Relaxed point defects in ZnTiN2 (Pna21)

Each is one defect in a periodic cell, named by the atoms that it adds and removes. Nearby atoms may have rearranged, and its site needn't be the most stable one. Unless it was free, the lattice is the bulk crystal's, which may come from another functional.

One N vacancy (N31Ti16Zn16, charge +3), loosely relaxed in r2SCAN:
63
Lattice="-5.6535 -6.5248 5.1885 5.6535 -6.5248 5.1885 -5.6535 6.5248 5.1885" pbc="T T T"
N 0.44 -2.305 2.06
Ti -0.497 -0.804 2.63
N -3.223 -2.518 4.493
N -0.384 -0.706 4.534
N -3.281 -5.669 4.61
N 2.323 -5.652 4.643
N -0.512 -4.141 4.632
N -3.341 0.867 4.64
Ti 0.467 -5.715 5.176
Ti -2.354 -4.083 5.182
Ti 3.311 -4.105 5.195
Zn 0.498 -2.483 5.163
Zn -5.158 -2.435 5.182
Zn -2.373 -0.812 5.182
Ti -5.195 0.826 5.177
Ti -2.381 2.418 5.189
Zn -5.177 4.075 5.186
N 0.402 -5.8 7.106
N -2.422 -4.017 7.118
N 3.252 -4.04 7.138
N -5.264 0.771 7.101
N -2.488 2.511 7.1
N 0.525 -8.911 7.215
N -2.353 -7.4 7.23
N 3.393 -7.379 7.242
N -5.162 -2.387 7.211
N 0.503 -2.442 7.188
N -2.386 -0.903 7.209
Ti -0.563 -0.978 7.748
Ti -3.332 -8.96 7.794
Ti 2.366 -8.959 7.775
Ti -0.462 -7.361 7.773
Zn 2.31 -5.716 7.801
Zn -0.46 -4.103 7.784
Ti -3.332 -2.465 7.791
Ti -6.116 -0.794 7.772
Zn -3.345 0.794 7.796
Zn -6.133 2.457 7.792
Zn -2.945 -5.689 7.938
Zn -6.301 -3.762 7.953
N -3.231 -9.067 9.695
N -0.415 -7.265 9.687
N -8.894 -2.536 9.705
N -3.211 -2.499 9.713
N -6.058 -0.765 9.694
N -0.401 -0.755 9.665
N -0.506 -10.617 9.811
N -0.521 -4.127 9.821
N -3.385 -5.669 9.859
N -6.118 -4.202 9.859
Zn -2.326 -7.39 10.379
Ti -2.355 -4.062 10.379
Zn -5.129 -2.428 10.379
Zn -7.993 -0.836 10.374
Zn -2.327 -0.788 10.363
Ti -5.172 -5.716 10.517
N -2.404 -3.987 12.291
N -2.308 -7.453 12.403
N -5.254 -5.797 12.581
Zn -3.112 -5.73 12.899
Zn -6.259 -3.939 12.899
Ti -3.322 -8.987 12.973
Ti -5.136 -5.638 14.643

One N vacancy (N31Ti16Zn16, charge +2, atomic moments summing to 0.6 μB), loosely relaxed in r2SCAN:
63
Lattice="-5.6535 -6.5248 5.1885 5.6535 -6.5248 5.1885 -5.6535 6.5248 5.1885" pbc="T T T"
N 0.468 -2.303 2.057
Ti -0.497 -0.812 2.71
N -3.227 -2.52 4.493
N -3.286 -5.669 4.601
N 2.323 -5.649 4.637
N -0.516 -4.141 4.63
N -0.385 -0.706 4.641
N -3.338 0.878 4.635
Ti 0.469 -5.711 5.173
Ti -2.36 -4.087 5.181
Ti 3.31 -4.101 5.193
Zn 0.507 -2.494 5.176
Zn -5.161 -2.447 5.188
Zn -2.39 -0.81 5.187
Ti -5.188 0.829 5.186
Ti -2.374 2.432 5.186
Zn -5.172 4.097 5.192
N 0.407 -5.785 7.101
N -2.444 -4.042 7.118
N 3.262 -4.028 7.129
N -5.267 0.758 7.109
N -2.483 2.517 7.099
N 0.526 -8.886 7.215
N -2.338 -7.388 7.233
N 3.385 -7.356 7.237
N 0.513 -2.467 7.199
N -5.172 -2.425 7.222
N -2.404 -0.911 7.209
Ti -0.553 -0.97 7.678
Ti -3.326 -8.946 7.787
Ti 2.374 -8.935 7.769
Ti -0.463 -7.337 7.78
Zn 2.322 -5.704 7.789
Zn -0.49 -4.112 7.793
Ti -3.336 -2.478 7.79
Ti -6.116 -0.822 7.772
Zn -3.342 0.797 7.795
Zn -6.121 2.469 7.785
Zn -3.137 -5.712 7.89
Zn -6.223 -3.945 7.898
N -0.42 -0.785 9.589
N -3.228 -9.06 9.697
N -0.402 -7.266 9.699
N -8.889 -2.523 9.706
N -3.213 -2.498 9.713
N -6.059 -0.758 9.692
N -0.511 -10.621 9.795
N -0.506 -4.123 9.829
N -3.364 -5.66 9.875
N -6.121 -4.173 9.877
Zn -2.323 -7.377 10.372
Ti -2.344 -4.058 10.375
Zn -5.135 -2.422 10.375
Zn -7.991 -0.826 10.38
Zn -2.312 -0.786 10.37
Ti -5.161 -5.689 10.519
N -2.398 -3.973 12.289
N -2.307 -7.442 12.4
N -5.242 -5.775 12.582
Zn -3.113 -5.716 12.9
Zn -6.246 -3.926 12.899
Ti -3.305 -8.988 12.974
Ti -5.152 -5.661 14.663

N in place of one Ti atom (N33Ti15Zn16, charge -1), loosely relaxed in r2SCAN:
64
Lattice="-5.6535 -6.5248 5.1885 5.6535 -6.5248 5.1885 -5.6535 6.5248 5.1885" pbc="T T T"
N 0.497 -2.361 2.024
Ti -0.513 -0.786 2.509
N -0.394 -0.711 4.437
N -3.245 -2.507 4.468
N 2.274 -5.665 4.649
N -2.917 -5.627 4.572
N -0.385 -4.065 4.637
N -3.328 0.873 4.659
Ti 0.429 -5.71 5.175
Ti -2.287 -4.081 5.166
Ti 3.248 -4.132 5.223
Zn -5.139 -2.605 5.183
Zn 0.516 -2.385 5.218
Zn -2.328 -0.836 5.192
Ti -5.186 0.821 5.17
Ti -2.338 2.434 5.197
Zn -5.145 4.209 5.2
N -5.535 -5.688 5.287
N -5.444 -5.754 6.741
N 0.365 -5.797 7.124
N -2.429 -4 7.144
N 3.159 -4.021 7.138
N -5.253 0.751 7.089
N -2.389 2.501 7.13
N -2.338 -7.41 7.237
N 3.286 -7.415 7.222
N -5.146 -2.413 7.207
N -2.284 -0.854 7.244
N 0.463 -8.97 7.252
N 0.48 -2.307 7.299
Zn -3.43 -5.705 7.569
Zn -6.167 -4.098 7.72
Ti -3.303 -8.976 7.777
Ti 2.338 -9.008 7.758
Ti -0.49 -7.374 7.798
Zn 2.298 -5.734 7.806
Zn -0.493 -4.05 7.778
Ti -3.285 -2.43 7.765
Ti -6.121 -0.838 7.751
Zn -3.326 0.804 7.785
Zn -6.146 2.467 7.786
Ti -0.445 -0.708 7.908
N -3.194 -9.047 9.694
N -0.383 -7.321 9.722
N -3.362 -5.655 9.708
N -8.869 -2.516 9.732
N -3.212 -2.501 9.696
N -5.993 -0.806 9.663
N -6.149 -4.164 9.772
N -0.463 -4.081 9.829
N -0.398 -0.382 9.856
N -0.515 -10.981 9.978
Ti -2.344 -4.092 10.303
Zn -2.346 -7.317 10.35
Ti -5.164 -5.707 10.36
Zn -5.153 -2.489 10.383
Zn -7.95 -0.817 10.382
Zn -2.366 -0.796 10.379
N -2.409 -4.019 12.217
N -5.205 -5.776 12.294
N -2.32 -7.423 12.386
Ti -3.314 -8.947 12.993
Zn -3.283 -5.71 13.044
Zn -6.113 -4.155 13.083

N in place of one Ti atom (N33Ti15Zn16, charge +2, atomic moments summing to 0.8 μB), loosely relaxed in r2SCAN:
64
Lattice="-5.6535 -6.5248 5.1885 5.6535 -6.5248 5.1885 -5.6535 6.5248 5.1885" pbc="T T T"
N 0.501 -2.411 2.038
Ti -0.443 -0.808 2.452
N -0.362 -0.736 4.375
N -3.213 -2.501 4.537
N 2.28 -5.644 4.648
N -0.603 -4.152 4.658
N -3.322 0.873 4.66
N -3.762 -5.646 4.757
N -5.198 -5.704 5.188
Ti 0.42 -5.694 5.214
Ti 3.361 -4.181 5.188
Ti -2.468 -4.098 5.205
Zn -5.134 -2.514 5.208
Zn 0.466 -2.457 5.162
Zn -2.278 -0.799 5.186
Ti -5.186 0.817 5.177
Ti -2.323 2.433 5.177
Zn -5.127 4.14 5.188
N -5.229 -5.755 6.695
N 0.38 -5.785 7.145
N 3.239 -4.054 7.084
N -2.435 -3.97 7.104
N -5.259 0.75 7.106
N -2.361 2.517 7.122
N -2.355 -7.41 7.239
N 3.349 -7.418 7.214
N 0.49 -2.342 7.245
N 0.503 -8.943 7.25
N -5.142 -2.36 7.255
N -2.265 -0.836 7.258
Zn -3.325 -5.686 7.687
Zn -6.099 -4.09 7.667
Ti -3.287 -8.997 7.807
Ti 2.362 -8.974 7.784
Ti -0.488 -7.367 7.793
Zn 2.332 -5.735 7.802
Zn -0.49 -4.05 7.784
Ti -3.279 -2.386 7.796
Ti -6.151 -0.802 7.795
Ti -0.425 -0.743 7.845
Zn -3.318 0.834 7.772
Zn -6.168 2.437 7.788
N -3.176 -9.109 9.733
N -0.393 -7.325 9.723
N -3.329 -5.627 9.743
N -6.131 -4.159 9.728
N -8.875 -2.538 9.676
N -3.188 -2.456 9.726
N -6.146 -0.72 9.736
N -0.499 -4.094 9.839
N -0.221 -0.422 9.824
N -0.3 -10.998 9.927
Ti -5.169 -5.712 10.308
Zn -2.352 -7.335 10.367
Ti -2.354 -4.065 10.376
Zn -5.184 -2.437 10.358
Zn -8.122 -0.81 10.39
Zn -2.288 -0.736 10.378
N -5.254 -5.787 12.237
N -2.464 -4.054 12.323
N -2.352 -7.385 12.428
Ti -3.298 -8.987 12.936
Zn -3.386 -5.729 12.996
Zn -6.083 -4.127 13.012

Zn in place of one N atom (N31Ti16Zn17, charge +4, atomic moments summing to 0.6 μB), loosely relaxed in r2SCAN:
64
Lattice="-5.6535 -6.5248 5.1885 5.6535 -6.5248 5.1885 -5.6535 6.5248 5.1885" pbc="T T T"
N 0.452 -2.299 2.068
N -2.226 -0.826 2.052
Ti -0.451 -0.758 2.636
N -3.205 -2.523 4.482
N -3.292 -5.698 4.593
N -0.48 -4.159 4.616
N -0.38 -0.703 4.568
N -3.364 0.857 4.649
N 2.343 -5.672 4.662
Ti -2.314 -4.104 5.095
Zn 0.513 -2.493 5.146
Zn -5.144 -2.342 5.07
Ti 0.48 -5.743 5.163
Ti 3.323 -4.133 5.228
Zn -2.374 -0.809 5.162
Ti -5.212 0.821 5.195
Zn -5.195 4.066 5.201
Ti -2.429 2.406 5.254
Zn -4.739 -4.497 6.522
N 0.382 -5.813 7.088
N -2.628 -4.111 7.051
N 3.164 -4.038 7.147
N -5.279 0.722 7.118
N -2.331 -7.451 7.226
N -5.196 -2.539 7.227
N 0.445 -2.506 7.165
N -2.443 -0.946 7.188
N -2.488 2.475 7.173
N 0.538 -8.915 7.26
Ti -0.599 -1.012 7.645
Ti -3.332 -8.982 7.819
Ti 2.399 -8.935 7.763
Ti -0.468 -7.366 7.776
Zn 2.287 -5.739 7.806
Zn -0.483 -4.156 7.791
Ti -3.346 -2.475 7.836
Ti -6.126 -0.859 7.767
Zn -3.36 0.76 7.821
Zn -6.101 2.455 7.774
Zn -3.026 -5.815 7.994
Zn -6.484 -3.815 8.121
N -0.431 -0.847 9.551
N -3.201 -9.095 9.722
N -0.448 -7.254 9.699
N -8.915 -2.554 9.726
N -3.222 -2.514 9.741
N -6.058 -0.79 9.677
N -0.54 -4.141 9.81
N -3.363 -5.68 9.92
N -0.387 -10.709 10.001
N -6.164 -4.168 9.993
Zn -2.34 -7.411 10.417
Ti -2.352 -4.072 10.411
Zn -5.132 -2.419 10.416
Zn -7.989 -0.861 10.38
Zn -2.296 -0.807 10.373
Ti -5.172 -5.715 10.516
N -2.383 -3.984 12.325
N -2.319 -7.484 12.435
N -5.261 -5.806 12.557
Zn -6.226 -3.964 12.82
Zn -3.093 -5.736 12.871
Ti -3.385 -8.996 12.996
Ti -5.144 -5.753 14.58
